Relaxed structures: amorphous Al45Si30Mg25 oxide

A learned potential made each cell by melting and quenching, and DFT then relaxed it at 0 K.

A cell of the glass, with its volume free (Al18Mg10O61Si12), relaxed in r2SCAN+rVV10:
101
Lattice="10.6629 0 0 0 10.6629 0 0 0 10.6629" pbc="T T T"
Si 2.746 9.839 0.25
O 1.905 5.525 0.256
O 10.124 8.957 0.305
O 5.49 2.533 0.407
O 2.635 8.246 0.464
O 4.686 6.011 0.597
O 9.666 6.692 0.598
O 4.211 10.44 0.595
O 1.528 0.098 0.798
Si 6.906 1.828 0.773
Si 9.216 5.168 0.943
O 9.734 0.791 1.084
Al 1.4 3.776 1.119
Al 3.032 6.623 1.092
Mg 4.725 4.078 1.346
O 6.62 0.337 1.555
O 10.425 4.384 1.637
Si 9.942 8.002 1.614
O 7.798 2.675 1.8
Si 0.466 0.789 1.915
O 7.988 5.469 1.995
Mg 7.008 7.297 2.015
Si 5.113 10.418 1.956
O 2.936 4.002 2.051
O 0.921 2.293 2.201
O 8.518 8.515 2.27
O 5.34 8.794 2.331
Mg 8.458 10.501 2.263
Al 7.423 4.041 2.82
O 3.403 6.92 2.778
O 0.268 7.506 2.777
O 5.715 4.182 2.985
O 4.435 0.533 3.116
O 0.25 10.457 3.178
Si 4.501 7.871 3.436
Al 2.775 4.069 3.813
Mg 0.294 3.294 3.906
O 1.327 5.066 3.985
O 8.513 0.574 4.08
O 5.776 7.074 4.101
Al 0.551 6.601 4.263
O 2.053 2.622 4.493
O 7.733 4.294 4.538
O 3.748 8.789 4.57
Al 10.019 10.508 4.698
Al 5.775 3.949 4.765
Mg 4.706 0.81 4.94
O 6.078 2.238 5.036
O 4.027 4.206 4.996
Al 7.389 1.119 5.304
O 9.926 6.166 5.424
O 1.438 7.607 5.503
O 0.325 0.875 5.708
O 10.051 3.309 5.687
Al 9.004 4.706 5.707
O 6.286 10.437 5.748
Al 1.877 1.648 5.848
Si 2.947 8.073 5.813
Al 5.633 6.839 5.858
O 9.518 9.335 5.891
O 3.303 0.792 6.245
O 3.866 6.768 6.154
O 5.891 5.116 6.309
O 8.38 1.408 6.706
Mg 3.751 4.934 6.738
Al 10.148 1.938 6.93
O 6.17 8.084 6.888
Mg 0.173 6.881 7.145
O 3.108 9.031 7.117
Si 6.318 9.653 7.184
O 8.341 4.822 7.387
O 1.319 2.31 7.469
Si 9.314 9.485 7.482
Al 3.499 0.073 7.832
Al 6.661 4.526 7.811
O 7.745 9.835 7.967
O 6.48 2.823 8.123
O 5.25 10.494 8.136
O 10.16 0.022 8.204
O 9.598 8.031 8.161
Al 7.931 1.813 8.381
O 2.837 4.299 8.351
O 0.173 5.222 8.383
O 1.918 6.993 8.361
O 9.514 2.6 8.521
Si 2.25 2.786 8.739
Al 9.439 4.32 8.713
O 3.455 1.693 8.771
Al 3.045 8.206 8.75
O 5.907 5.469 9.004
Al 1.689 5.48 9.18
Mg 5.337 1.671 9.275
O 4.594 7.723 9.27
O 2.629 9.904 9.267
Mg 8.727 7.799 9.88
O 7.427 1.275 9.986
Si 5.568 6.68 10.003
O 1.485 3.005 10.137
Mg 10.434 10.648 10.115
O 8.657 4.595 10.216
O 6.908 7.376 10.63

A cell of the glass, with its volume free (Al18Mg10O61Si12), relaxed in r2SCAN+rVV10:
101
Lattice="10.797 0 0 0 10.797 0 0 0 10.797" pbc="T T T"
O 4.618 9.326 0.207
O 6.044 2.012 0.356
Al 9.276 4.308 0.525
O 8.669 6.868 0.534
Mg 3.049 10.4 0.51
Al 10.392 7.382 0.629
O 0.034 5.404 0.705
O 9.979 9.168 0.652
Si 4.316 7.832 0.832
O 5.991 7.539 0.9
Mg 5.21 3.559 0.979
Si 2.442 1.972 1.481
O 9.188 0.634 1.588
Al 7.539 7.401 1.824
O 3.152 8.354 1.838
O 0.949 2.339 1.886
O 3.504 3.131 1.897
Si 9.329 9.896 1.986
Al 10.043 2.047 2.13
O 9.206 3.602 2.107
O 3.03 0.614 2.255
O 0.218 7.315 2.323
O 2.424 5.478 2.414
Al 0.733 5.584 2.38
O 8.055 8.976 2.365
O 5.365 4.601 2.774
O 7.543 6.112 2.963
Al 3.577 4.422 3.147
O 10.377 9.869 3.342
Al 3.381 8.438 3.554
Si 6.598 5.092 3.742
O 4.531 7.168 3.765
Al 0.28 8.283 3.787
O 10.052 1.867 3.939
O 0.083 5.021 3.919
Al 3.354 0.578 3.983
Mg 9.349 3.691 4.072
O 4.252 9.848 4.236
O 7.419 3.827 4.39
O 1.888 8.458 4.443
Al 0.056 0.473 4.549
O 1.783 0.455 4.644
O 3.408 3.946 4.81
O 4.336 1.521 5.053
O 10.315 7.386 5.052
O 6.119 5.752 5.173
Si 10.746 5.88 5.305
Si 5.097 6.998 5.251
Si 4.012 2.883 5.9
O 5.89 8.298 5.857
Al 5.051 9.944 5.867
Al 7.045 3.33 6.05
O 9.511 5.03 5.96
Mg 1.838 9.738 6.028
O 10.739 10.514 6.141
O 7.927 1.839 6.207
O 1.229 5.683 6.306
O 3.924 6.775 6.298
O 5.414 3.354 6.562
O 6.278 10.684 6.829
O 3.585 10.038 6.866
Al 2.434 6.736 7.076
O 3.008 2.76 7.193
Si 7.405 0.872 7.367
O 7.746 4.124 7.481
Mg 1.737 4.161 7.513
O 1.608 8.192 7.544
Si 9.184 4.825 7.562
Mg 6.449 7.728 7.694
Al 10.343 0.135 7.755
O 10.449 3.873 7.996
O 8.63 0.065 8.07
O 0.368 1.457 8.512
O 2.845 5.729 8.472
O 9.087 6.136 8.464
Al 3.939 9.935 8.569
O 6.824 1.784 8.663
O 5.107 8.652 8.686
O 6.124 6.041 8.834
O 10.63 9.558 8.846
Si 1.166 8.68 9.048
Mg 6.57 3.81 9.056
Mg 3.362 2.443 9.221
O 4.605 0.644 9.283
Si 0.172 2.859 9.256
Al 4.455 5.677 9.32
O 7.576 8.134 9.364
O 1.594 3.654 9.497
O 2.428 9.603 9.533
Al 7.82 6.351 9.734
Mg 8.815 9.693 9.747
O 4.66 3.991 9.832
Si 6.088 1.007 9.953
O 0.848 7.449 10.089
Al 6.13 8.892 10.132
O 6.954 10.451 10.249
Mg 1.782 5.594 10.3
O 7.787 4.664 10.42
O 9.938 2.911 10.458
O 3.771 6.587 10.727
O 2.597 1.467 10.763

A cell of the glass, with its volume free (Al18Mg10O61Si12), relaxed in r2SCAN+rVV10:
101
Lattice="10.5571 0 0 0 10.5571 0 0 0 10.5571" pbc="T T T"
Al 0.715 7.297 0.005
Al 5.727 6.33 0.104
Si 8.53 0.059 0.221
O 7.209 7.21 0.228
Si 5.428 10.461 0.362
O 8.66 1.624 0.518
O 1.339 5.789 0.577
O 9.706 7.179 0.833
O 2.267 0.89 1.081
O 7.051 3.359 1.413
Mg 0.867 2.369 1.526
O 9.03 9.725 1.516
Al 8.134 7.723 1.677
Mg 2.735 9.59 1.656
O 5.342 5.793 1.815
O 5.082 0.223 1.89
Mg 10.203 5.472 1.862
Al 8.544 2.405 2.114
O 9.772 3.629 2.089
Al 6.044 4.244 2.512
O 1.115 9.045 2.564
O 3.444 7.711 2.683
O 7.001 8.628 2.749
O 10.272 1.31 2.808
O 3.094 5.005 2.8
Si 4.073 6.251 2.847
O 8.412 6.361 2.827
Al 10.345 10.071 2.77
O 4.882 2.986 2.904
O 7.409 1.202 3.073
Al 5.584 1.368 3.125
O 1.975 2.451 3.386
O 0.564 5.832 3.552
Al 7.742 10 3.6
Al 3.341 3.501 3.677
Mg 1.565 7.552 3.718
O 6.924 4.548 3.964
Si 0.64 1.894 4.16
Si 7.915 5.777 4.241
O 9.38 9.605 4.166
O 4.881 6.279 4.323
Mg 5.786 8.183 4.396
O 4.693 1.017 4.557
O 0.015 3.259 4.771
Si 0.104 4.897 4.781
O 0.719 0.535 4.953
O 6.727 9.85 4.995
O 9.123 5.28 5.193
O 7.259 6.955 5.235
O 3.656 4.103 5.275
O 1.44 8.419 5.575
O 4.269 9.071 5.556
Al 0.002 9.545 5.676
Si 4.375 0.125 5.819
Si 4.413 5.437 5.77
O 0.999 5.441 6.017
O 9.43 8.111 6.335
O 3.449 6.559 6.381
Al 2.969 8.194 6.436
O 2.973 0.533 6.48
Si 7.964 7.491 6.664
Al 6.964 10.058 6.68
O 5.489 5.025 6.914
O 1.599 2.754 6.97
O 5.479 0.388 7.102
O 8.225 0.503 7.143
Mg 10.403 6.586 7.301
O 0.154 10.302 7.332
Al 1.462 4.422 7.365
O 6.914 8.481 7.357
Si 2.635 1.713 7.538
O 8.251 6.274 7.71
Mg 7.147 4.644 7.841
O 4.051 2.53 7.87
Si 9.528 0.611 8.046
O 10.549 4.815 8.229
O 2.997 8.648 8.179
Al 5.47 1.659 8.363
O 9.751 2.118 8.415
O 2.568 4.972 8.58
O 6.777 2.722 8.701
Mg 4.396 4.417 8.661
Mg 1.144 9.5 8.814
O 2.259 0.948 8.934
O 0.143 7.619 8.944
Al 10.047 3.548 9.297
O 9.436 10.267 9.477
O 6.039 4.878 9.738
Mg 8.759 6.524 9.658
Si 3.491 8.213 9.671
O 8.617 4.442 9.843
O 4.239 6.818 9.878
O 4.86 1.123 9.974
Al 7.171 3.555 10.234
Al 2.094 4.503 10.227
Al 3.067 1.724 10.352
O 0.86 3.237 10.351
O 3.481 3.435 10.504
O 2.081 8.493 10.516
O 4.451 9.237 10.52
O 6.965 10.228 10.49

A cell of the glass, with its volume free (Al18Mg10O61Si12), relaxed in r2SCAN+rVV10:
101
Lattice="10.5804 0 0 0 10.5804 0 0 0 10.5804" pbc="T T T"
O 6.582 9.338 0.028
O 6.431 4.501 0.146
O 9.219 8.417 0.073
O 1.369 3.709 0.432
Al 8.945 6.597 0.576
O 4.227 6.486 0.693
Si 0.191 8.464 0.768
O 9.469 4.975 0.943
O 8.681 0.451 1.014
Al 3.467 1.258 0.984
O 4.775 2.466 1.143
O 4.144 10.195 1.168
O 7.509 7.108 1.528
Al 7.498 8.929 1.525
Mg 6.108 5.705 1.685
O 0.594 9.758 1.699
O 10.374 7.226 1.812
Al 1.761 3.603 2.094
Al 9.754 0.024 2.288
Al 3.427 6.45 2.308
O 2.685 2.087 2.388
Si 9.479 4.42 2.404
O 3.086 4.724 2.478
O 8.498 3.161 2.602
Mg 4.324 8.998 2.723
O 6.306 9.591 2.692
Al 4.302 3.259 2.782
O 2.673 7.927 2.752
O 8.824 9.121 2.763
O 5.812 4.197 2.927
O 0.304 3.829 3.053
O 5.059 6.971 3.097
Al 9.354 7.472 3.377
O 6.191 1.668 3.455
O 8.972 5.664 3.453
Al 7.053 3.151 3.59
Si 5.979 0.132 3.828
O 9.78 0.774 3.816
Mg 1.443 8.908 3.83
O 4.419 10.421 4.112
Mg 9.9 2.578 4.403
O 3.736 3.033 4.514
O 10.568 7.922 4.599
Si 5.238 6.6 4.688
Mg 8.818 9.879 4.666
Mg 3.211 1.164 4.851
Al 8.146 5.351 5.018
O 6.479 5.661 4.978
O 8.129 7.91 4.966
O 8.061 3.551 5.059
O 3.771 6.012 5.095
O 1.743 10.348 5.106
O 6.953 10.442 5.132
Al 3.379 4.352 5.572
O 5.392 7.735 5.889
O 10.552 2.884 6.184
O 9.286 5.833 6.191
Al 9.672 7.711 6.18
O 1.908 4.614 6.441
Al 7.005 8.333 6.376
O 9.471 9.539 6.498
O 5.907 2.069 6.74
Si 1.91 10.432 6.731
Al 6.851 0.63 6.768
O 4.625 4.447 6.829
O 3.097 0.96 6.858
O 8.519 1.311 6.97
Mg 8.721 3.307 6.993
Si 0.796 3.784 7.24
Mg 4.276 6.433 7.152
O 2.202 9.023 7.437
Si 9.63 0.215 7.492
O 0.614 0.521 7.545
Si 5.647 3.435 7.54
O 8.138 7.546 7.523
O 6.717 9.671 7.554
O 0.115 7.271 7.722
O 7.068 4.235 7.866
Al 9.377 6.087 7.995
O 10.141 4.455 8.119
O 1.619 2.965 8.433
Al 1.585 7.817 8.519
Mg 3.535 1.66 8.595
O 2.994 6.686 8.688
O 5.497 6.434 8.887
O 4.93 3.115 8.959
O 9.034 10.554 9.027
Mg 7.861 8.861 9.055
Al 6.851 5.339 9.28
O 8.402 6.12 9.509
O 4.908 0.688 9.615
Si 4.212 7.024 9.746
O 4.283 8.633 9.676
O 7.457 2.028 9.907
Si 1.15 2.545 9.95
O 10.195 2.011 10.022
Si 8.791 1.2 10.174
O 2.308 1.399 10.228
O 1.241 8.136 10.205
Al 5.937 2.803 10.423
Si 5.038 9.882 10.37

A cell of the glass, with its volume free (Al18Mg10O61Si12), relaxed in r2SCAN+rVV10:
101
Lattice="10.3532 0 0 0 10.3532 0 0 0 10.3532" pbc="T T T"
Mg 9.791 2.933 0.035
O 9.289 4.97 0.026
Si 1.928 1.848 0.123
O 1.46 3.418 0.061
O 5.624 4.983 0.353
O 5.708 7.852 0.437
O 8.807 9.961 0.42
O 0.539 1.227 0.719
Mg 5.016 1.57 0.753
Al 0.188 9.853 0.826
O 1.017 6.042 0.924
O 8.209 2.365 1.015
O 4.347 9.827 1.138
O 6.512 0.374 1.17
O 3.057 1.531 1.247
Si 8.058 0.792 1.334
O 3.349 5.41 1.337
Si 9.841 5.707 1.47
Al 2.472 6.962 1.642
Al 5.931 9.117 1.656
O 8.917 6.851 2.007
O 5.432 3.058 2.075
Al 4.893 4.789 2.052
Mg 7.489 3.781 2.282
O 0.267 8.877 2.313
Al 3.25 0.099 2.482
O 9.644 4.318 2.468
O 2.918 8.54 2.543
O 6.42 5.438 2.777
O 8.416 0.453 2.857
O 6.731 8.423 2.995
Mg 8.794 8.643 3.14
O 1.489 6.851 3.268
Si 1.509 8.641 3.408
O 1.743 0.056 3.498
Mg 5.675 2.063 3.708
O 1.609 3.988 3.656
O 4.353 0.601 3.777
Si 0.061 3.661 3.835
O 3.812 5.328 3.77
Al 6.861 6.837 3.755
O 10.219 2.072 4.079
O 7.655 2.895 4.197
Al 2.109 5.527 4.219
Al 8.389 1.152 4.578
O 8.329 7.193 4.716
Al 0.69 0.615 4.834
O 5.473 3.757 4.854
O 9.503 10.014 4.878
O 6.627 0.724 5.034
Si 4.776 5.23 5.048
O 1.477 8.597 5.049
O 5.663 6.583 5.066
O 9.966 4.513 5.169
Al 4.979 0.216 5.401
Si 6.975 3.557 5.581
O 7.493 5.047 5.899
Al 9.067 5.898 5.852
O 1.967 6.108 5.934
Mg 8.699 8.781 6.147
O 4.804 9.073 6.233
O 8.949 1.817 6.262
Si 1.274 7.57 6.284
O 1.524 0.849 6.376
O 10.046 7.306 6.433
O 4.23 5.183 6.556
O 4.369 1.387 6.784
O 6.64 2.858 6.946
Mg 10.209 3.413 7.023
O 1.932 3.477 7.043
Mg 6.177 6.232 6.975
Al 2.67 1.882 7.231
O 7.122 8.462 7.349
Al 2.72 5.005 7.46
O 1.844 8.306 7.598
Si 5.524 8.761 7.63
Si 8.786 1.135 7.745
O 9.322 5.172 7.69
O 9.488 9.977 7.762
Al 5.844 1.635 7.87
Mg 1.108 10.158 8.091
O 7.302 0.75 8.289
O 5.08 7.331 8.361
O 6.193 5.018 8.451
O 9.664 2.215 8.593
O 1.802 5.858 8.739
O 4.978 9.794 8.795
O 2.325 1.346 8.946
O 3.644 4.352 9.065
Si 9.128 6.005 9.061
Mg 8.472 8.785 9.071
O 10.031 7.341 9.219
Al 1.448 7.606 9.234
Si 5.23 4.117 9.339
O 7.742 6.83 9.318
O 5.397 2.497 9.389
Al 6.093 6.473 9.716
O 1.121 9.287 9.868
Al 4.284 8.714 10.061
Al 2.308 4.955 10.24
O 2.926 7.622 10.337

A cell of the glass, with its volume free (Al18Mg10O61Si12), relaxed in r2SCAN+rVV10:
101
Lattice="10.5248 0 0 0 10.5248 0 0 0 10.5248" pbc="T T T"
O 6.016 0.633 0.079
Al 0.306 0.684 0.072
O 3.926 6.399 0.232
O 3.449 3.221 0.419
O 6.112 8.124 0.406
O 9.239 4.584 0.533
Si 10.321 5.715 0.54
O 2.052 0.849 0.669
O 1.253 5.039 1.126
O 6.492 3.369 1.397
O 10.005 7.056 1.394
O 3.287 9.03 1.433
Si 8.719 0.341 1.489
Al 6.037 1.626 1.499
O 6.487 5.984 1.549
Al 2.95 2.017 1.589
Al 3.566 7.286 1.694
O 10.267 0.77 1.839
O 4.403 1.091 2.038
O 8.405 9.42 2.116
Al 6.328 7.793 2.224
O 7.571 1.171 2.311
Si 6.758 4.62 2.45
O 2.105 6.91 2.557
Al 9.418 8.097 2.597
Si 1.637 5.35 2.686
Al 4.137 9.988 2.734
O 5.779 9.4 2.884
O 4.732 7.132 3.021
O 8.262 4.549 3.103
O 2.146 2.12 3.167
O 7.834 7.402 3.238
Mg 0.861 0.645 3.44
O 2.887 4.618 3.376
O 0.278 5.36 3.55
O 5.777 4.691 3.714
O 10.452 8.877 3.806
Mg 7.288 10.231 3.762
Mg 1.699 8.217 3.85
O 2.877 9.804 4.01
O 4.766 2.334 4.217
Al 3.166 3.112 4.243
Si 9.404 4.869 4.195
Al 5.078 6.078 4.449
Si 7.823 7.291 4.888
O 10.221 0.946 4.968
O 9.76 3.556 5.024
O 8.934 6.134 5.146
O 6.401 0.444 5.304
O 6.339 6.964 5.332
O 8.063 8.835 5.378
Si 5.18 1.466 5.488
O 2.215 7.763 5.608
Mg 9.842 9.64 5.701
Si 9.843 2.209 5.901
Al 3.139 9.54 5.857
O 3.029 3.236 5.994
O 4.288 5.677 6.015
O 3.936 0.63 6.085
O 4.552 8.632 6.384
Mg 6.386 9.359 6.541
O 8.416 2.067 6.63
O 5.548 2.545 6.739
Al 4.375 4.065 6.811
O 0.762 5.612 6.8
Si 1.553 6.997 6.868
O 1.766 10.138 6.858
Mg 2.409 1.539 6.956
O 0.533 2.418 7.037
O 6.692 4.727 7.078
Al 4.352 7.1 7.155
Al 7.205 3.079 7.322
O 0.324 7.901 7.477
O 9.627 10.267 7.557
O 8.366 6.677 7.875
Al 9.99 6.001 8.01
O 2.784 6.92 7.976
Al 0.579 9.554 8.05
Si 6.979 5.934 8.126
O 9.564 4.224 8.28
O 5.685 6.96 8.308
O 6.562 10.089 8.34
Si 0.256 3.193 8.501
Mg 8.277 0.637 8.595
O 3.443 1.8 8.65
O 4.113 4.33 8.556
Mg 5.398 1.263 8.758
O 7.148 2.407 8.923
O 1.702 3.853 9
Si 3.21 3.219 9.353
O 4.095 9.649 9.425
O 10.504 2.017 9.533
O 6.825 5.305 9.625
Mg 2.354 5.815 9.594
O 0.347 6.212 9.589
O 1.08 9.746 9.728
Al 5.779 9.547 9.878
Mg 7.78 3.721 10.26
O 8.939 0.261 10.424
Al 5.702 6.406 10.439
Al 2.747 9.903 10.436
